Relaxed structures from a DFT study of LiNbO3 (R3c); LiNbO3-type structure, in compression along [2-1-10]

They can include metastable forms, forms that only their symmetry keeps from distorting, and reference structures, such as a clean host or a free molecule. Many lattices were held, and may come from another functional.

The crystal (LiNbO3), relaxed in r2SCAN with its compressive strain held at 0.8% and its other strains free:
{"group": "Cc", "cell": {"a": 8.912, "b": 5.095, "c": 5.503, "beta": 122.57}, "sites": [["Li", "4a", 0.0324, 0.249, 0.8477], ["Nb", "4a", 0.251, 0.2488, 0.4994], ["O", "4a", 0.1623, 0.0558, 0.6875], ["O", "4a", 0.2908, 0.4276, 0.189], ["O", "4a", 0.4845, 0.1209, 0.6893]]}

The crystal (LiNbO3), relaxed in r2SCAN with its compressive strain held at 2% and its other strains free:
{"group": "Cc", "cell": {"a": 8.945, "b": 5.034, "c": 5.511, "beta": 122.47}, "sites": [["Li", "4a", 0.0323, 0.2472, 0.8482], ["Nb", "4a", 0.2526, 0.247, 0.499], ["O", "4a", 0.161, 0.056, 0.686], ["O", "4a", 0.291, 0.426, 0.1894], ["O", "4a", 0.4841, 0.1188, 0.6903]]}

The crystal (LiNbO3), relaxed in r2SCAN with its compressive strain held at 4% and its other strains free:
{"group": "Cc", "cell": {"a": 8.998, "b": 4.931, "c": 5.531, "beta": 122.35}, "sites": [["Li", "4a", 0.0326, 0.2447, 0.8512], ["Nb", "4a", 0.2548, 0.2441, 0.4983], ["O", "4a", 0.1587, 0.0572, 0.6835], ["O", "4a", 0.2914, 0.4233, 0.1894], ["O", "4a", 0.4836, 0.1154, 0.6907]]}

The crystal (LiNbO3), relaxed in r2SCAN with its compressive strain held at 6% and its other strains free:
{"group": "Cc", "cell": {"a": 9.058, "b": 4.828, "c": 5.55, "beta": 122.18}, "sites": [["Li", "4a", 0.0325, 0.2421, 0.8545], ["Nb", "4a", 0.2568, 0.2411, 0.4973], ["O", "4a", 0.1568, 0.0595, 0.6817], ["O", "4a", 0.2919, 0.4205, 0.1892], ["O", "4a", 0.483, 0.1128, 0.6902]]}

The crystal (LiNbO3), relaxed in r2SCAN with its compressive strain held at 8% and its other strains free:
{"group": "Cc", "cell": {"a": 9.13, "b": 4.725, "c": 5.567, "beta": 121.98}, "sites": [["Li", "4a", 0.0317, 0.2393, 0.8573], ["Nb", "4a", 0.259, 0.2378, 0.4965], ["O", "4a", 0.1554, 0.0627, 0.681], ["O", "4a", 0.2923, 0.4176, 0.1891], ["O", "4a", 0.4825, 0.1109, 0.6892]]}

The crystal (LiNbO3), relaxed in r2SCAN with its compressive strain held at 10% and its other strains free:
{"group": "Cc", "cell": {"a": 9.216, "b": 4.623, "c": 5.583, "beta": 121.77}, "sites": [["Li", "4a", 0.0307, 0.237, 0.8602], ["Nb", "4a", 0.261, 0.234, 0.4956], ["O", "4a", 0.1544, 0.0666, 0.6807], ["O", "4a", 0.293, 0.4144, 0.1889], ["O", "4a", 0.4819, 0.1098, 0.6876]]}

The crystal (LiNbO3), relaxed in r2SCAN with its compressive strain held at 12% and its other strains free:
{"group": "Cc", "cell": {"a": 9.321, "b": 4.52, "c": 5.598, "beta": 121.49}, "sites": [["Li", "4a", 0.0298, 0.2346, 0.8647], ["Nb", "4a", 0.2632, 0.2294, 0.4949], ["O", "4a", 0.1535, 0.071, 0.6805], ["O", "4a", 0.2934, 0.4108, 0.1879], ["O", "4a", 0.4811, 0.1087, 0.685]]}

The crystal (LiNbO3), relaxed in r2SCAN with its compressive strain held at 16% and its other strains free:
{"group": "Cc", "cell": {"a": 9.665, "b": 4.315, "c": 5.604, "beta": 120.42}, "sites": [["Li", "4a", 0.026, 0.2243, 0.8691], ["Nb", "4a", 0.269, 0.2163, 0.4968], ["O", "4a", 0.1534, 0.0799, 0.6819], ["O", "4a", 0.2957, 0.4013, 0.186], ["O", "4a", 0.477, 0.1069, 0.6791]]}

The crystal (LiNbO3), relaxed in r2SCAN with its compressive strain held at 14% and its other strains free:
{"group": "Cc", "cell": {"a": 9.471, "b": 4.417, "c": 5.606, "beta": 121.06}, "sites": [["Li", "4a", 0.028, 0.2304, 0.8669], ["Nb", "4a", 0.2659, 0.2236, 0.4953], ["O", "4a", 0.1532, 0.0752, 0.6808], ["O", "4a", 0.2945, 0.4071, 0.1876], ["O", "4a", 0.4794, 0.1074, 0.6824]]}

The crystal (LiNbO3), relaxed in PBEsol with its compressive strain held at 0.8% and its other strains free:
{"group": "Cc", "cell": {"a": 8.912, "b": 5.094, "c": 5.487, "beta": 122.68}, "sites": [["Li", "4a", 0.0316, 0.2492, 0.8457], ["Nb", "4a", 0.2503, 0.2488, 0.4972], ["O", "4a", 0.1636, 0.0548, 0.689], ["O", "4a", 0.2903, 0.4282, 0.1903], ["O", "4a", 0.4852, 0.1229, 0.6908]]}

The crystal (LiNbO3), relaxed in PBEsol with its compressive strain held at 2% and its other strains free:
{"group": "Cc", "cell": {"a": 8.94, "b": 5.033, "c": 5.498, "beta": 122.61}, "sites": [["Li", "4a", 0.0319, 0.2477, 0.847], ["Nb", "4a", 0.2518, 0.2471, 0.4968], ["O", "4a", 0.162, 0.0553, 0.6872], ["O", "4a", 0.2904, 0.4266, 0.1903], ["O", "4a", 0.4849, 0.1208, 0.6917]]}

The crystal (LiNbO3), relaxed in PBEsol with its compressive strain held at 4% and its other strains free:
{"group": "Cc", "cell": {"a": 8.991, "b": 4.93, "c": 5.516, "beta": 122.45}, "sites": [["Li", "4a", 0.0321, 0.2452, 0.8496], ["Nb", "4a", 0.2542, 0.244, 0.4961], ["O", "4a", 0.1596, 0.057, 0.6849], ["O", "4a", 0.2907, 0.424, 0.1903], ["O", "4a", 0.4844, 0.1174, 0.6921]]}

The crystal (LiNbO3), relaxed in PBEsol with its compressive strain held at 6% and its other strains free:
{"group": "Cc", "cell": {"a": 9.047, "b": 4.827, "c": 5.534, "beta": 122.27}, "sites": [["Li", "4a", 0.0318, 0.2427, 0.8528], ["Nb", "4a", 0.2563, 0.241, 0.4953], ["O", "4a", 0.1576, 0.0599, 0.6834], ["O", "4a", 0.2912, 0.4211, 0.1899], ["O", "4a", 0.4841, 0.1149, 0.6916]]}

The crystal (LiNbO3), relaxed in PBEsol with its compressive strain held at 8% and its other strains free:
{"group": "Cc", "cell": {"a": 9.112, "b": 4.725, "c": 5.553, "beta": 122.12}, "sites": [["Li", "4a", 0.0312, 0.2402, 0.8563], ["Nb", "4a", 0.2582, 0.2378, 0.4943], ["O", "4a", 0.1561, 0.0638, 0.6826], ["O", "4a", 0.2916, 0.4179, 0.1894], ["O", "4a", 0.4839, 0.1132, 0.6905]]}

The crystal (LiNbO3), relaxed in PBEsol with its compressive strain held at 10% and its other strains free:
{"group": "Cc", "cell": {"a": 9.192, "b": 4.622, "c": 5.571, "beta": 121.95}, "sites": [["Li", "4a", 0.0303, 0.2378, 0.86], ["Nb", "4a", 0.2603, 0.2339, 0.4933], ["O", "4a", 0.1547, 0.0677, 0.6817], ["O", "4a", 0.2922, 0.4147, 0.1888], ["O", "4a", 0.4835, 0.112, 0.6891]]}

The crystal (LiNbO3), relaxed in PBEsol with its compressive strain held at 12% and its other strains free:
{"group": "Cc", "cell": {"a": 9.291, "b": 4.519, "c": 5.589, "beta": 121.75}, "sites": [["Li", "4a", 0.0292, 0.2353, 0.8641], ["Nb", "4a", 0.2624, 0.2294, 0.4928], ["O", "4a", 0.1538, 0.0723, 0.681], ["O", "4a", 0.2926, 0.411, 0.1878], ["O", "4a", 0.483, 0.1113, 0.6873]]}

The crystal (LiNbO3), relaxed in PBEsol with its compressive strain held at 16% and its other strains free:
{"group": "Cc", "cell": {"a": 9.589, "b": 4.314, "c": 5.59, "beta": 120.68}, "sites": [["Li", "4a", 0.0268, 0.2284, 0.8704], ["Nb", "4a", 0.2678, 0.2164, 0.4948], ["O", "4a", 0.153, 0.0836, 0.6826], ["O", "4a", 0.2938, 0.3996, 0.1837], ["O", "4a", 0.4796, 0.1111, 0.6815]]}

The crystal (LiNbO3), relaxed in PBEsol with its compressive strain held at 14% and its other strains free:
{"group": "Cc", "cell": {"a": 9.419, "b": 4.416, "c": 5.592, "beta": 121.28}, "sites": [["Li", "4a", 0.0281, 0.232, 0.867], ["Nb", "4a", 0.265, 0.2237, 0.4934], ["O", "4a", 0.1531, 0.0778, 0.6816], ["O", "4a", 0.2933, 0.4062, 0.1864], ["O", "4a", 0.4816, 0.1106, 0.6846]]}

The crystal (LiNbO3), relaxed in RPBE with its compressive strain held at 0.8% and its other strains free:
{"group": "Cc", "cell": {"a": 9.122, "b": 5.208, "c": 5.613, "beta": 122.49}, "sites": [["Li", "4a", 0.0324, 0.2487, 0.847], ["Nb", "4a", 0.2529, 0.2484, 0.5036], ["O", "4a", 0.1664, 0.0537, 0.6859], ["O", "4a", 0.2875, 0.4342, 0.1882], ["O", "4a", 0.4819, 0.1278, 0.6884]]}

The crystal (LiNbO3), relaxed in RPBE with its compressive strain held at 2% and its other strains free:
{"group": "Cc", "cell": {"a": 9.162, "b": 5.145, "c": 5.608, "beta": 122.22}, "sites": [["Li", "4a", 0.033, 0.2464, 0.8474], ["Nb", "4a", 0.2551, 0.246, 0.5032], ["O", "4a", 0.1645, 0.0526, 0.6837], ["O", "4a", 0.2877, 0.433, 0.1892], ["O", "4a", 0.4808, 0.1242, 0.6895]]}

The crystal (LiNbO3), relaxed in RPBE with its compressive strain held at 4% and its other strains free:
{"group": "Cc", "cell": {"a": 9.237, "b": 5.04, "c": 5.61, "beta": 121.84}, "sites": [["Li", "4a", 0.0331, 0.2431, 0.8485], ["Nb", "4a", 0.2582, 0.2423, 0.5024], ["O", "4a", 0.1622, 0.0523, 0.6815], ["O", "4a", 0.2884, 0.4312, 0.1907], ["O", "4a", 0.4792, 0.119, 0.6899]]}

The crystal (LiNbO3), relaxed in RPBE with its compressive strain held at 6% and its other strains free:
{"group": "Cc", "cell": {"a": 9.323, "b": 4.935, "c": 5.615, "beta": 121.41}, "sites": [["Li", "4a", 0.0324, 0.2394, 0.85], ["Nb", "4a", 0.261, 0.2387, 0.5016], ["O", "4a", 0.1604, 0.0534, 0.6803], ["O", "4a", 0.2894, 0.4293, 0.1923], ["O", "4a", 0.4777, 0.1143, 0.6888]]}

The crystal (LiNbO3), relaxed in RPBE with its compressive strain held at 8% and its other strains free:
{"group": "Cc", "cell": {"a": 9.444, "b": 4.83, "c": 5.619, "beta": 120.87}, "sites": [["Li", "4a", 0.031, 0.2335, 0.8517], ["Nb", "4a", 0.2642, 0.2342, 0.5009], ["O", "4a", 0.159, 0.0544, 0.6792], ["O", "4a", 0.2913, 0.4284, 0.1952], ["O", "4a", 0.4755, 0.1087, 0.686]]}

The crystal (LiNbO3), relaxed in RPBE with its compressive strain held at 12% and its other strains free:
{"group": "Cc", "cell": {"a": 10.022, "b": 4.62, "c": 5.612, "beta": 117.88}, "sites": [["Li", "4a", 0.0245, 0.2075, 0.8491], ["Nb", "4a", 0.2742, 0.2186, 0.5027], ["O", "4a", 0.1588, 0.0481, 0.678], ["O", "4a", 0.3013, 0.44, 0.2174], ["O", "4a", 0.4622, 0.0806, 0.6658]]}

The crystal (LiNbO3), relaxed in RPBE with its compressive strain held at 10% and its other strains free:
{"group": "Cc", "cell": {"a": 9.636, "b": 4.725, "c": 5.618, "beta": 119.93}, "sites": [["Li", "4a", 0.0289, 0.2254, 0.8525], ["Nb", "4a", 0.2682, 0.2283, 0.5009], ["O", "4a", 0.1582, 0.0545, 0.6788], ["O", "4a", 0.2941, 0.4298, 0.2006], ["O", "4a", 0.4716, 0.1006, 0.6803]]}

The crystal (LiNbO3), relaxed in RPBE with its compressive strain held at 10.43% and its other strains free:
{"group": "Cc", "cell": {"a": 9.699, "b": 4.703, "c": 5.615, "beta": 119.59}, "sites": [["Li", "4a", 0.0279, 0.2224, 0.8521], ["Nb", "4a", 0.2695, 0.2264, 0.501], ["O", "4a", 0.1582, 0.0538, 0.6787], ["O", "4a", 0.2953, 0.4311, 0.2033], ["O", "4a", 0.4701, 0.0973, 0.6779]]}

The crystal (LiNbO3), relaxed in RPBE with its compressive strain held at 11.5% and its other strains free:
{"group": "Cc", "cell": {"a": 9.888, "b": 4.647, "c": 5.611, "beta": 118.65}, "sites": [["Li", "4a", 0.0259, 0.2136, 0.85], ["Nb", "4a", 0.2724, 0.2218, 0.502], ["O", "4a", 0.1584, 0.0513, 0.6785], ["O", "4a", 0.2984, 0.4352, 0.2104], ["O", "4a", 0.4659, 0.0885, 0.672]]}

The crystal (LiNbO3), relaxed in RPBE with its compressive strain held at 11% and its other strains free:
{"group": "Cc", "cell": {"a": 9.799, "b": 4.673, "c": 5.613, "beta": 119.06}, "sites": [["Li", "4a", 0.0268, 0.218, 0.8515], ["Nb", "4a", 0.2711, 0.2238, 0.5014], ["O", "4a", 0.1582, 0.0525, 0.6785], ["O", "4a", 0.2971, 0.4335, 0.2073], ["O", "4a", 0.4678, 0.0924, 0.6743]]}
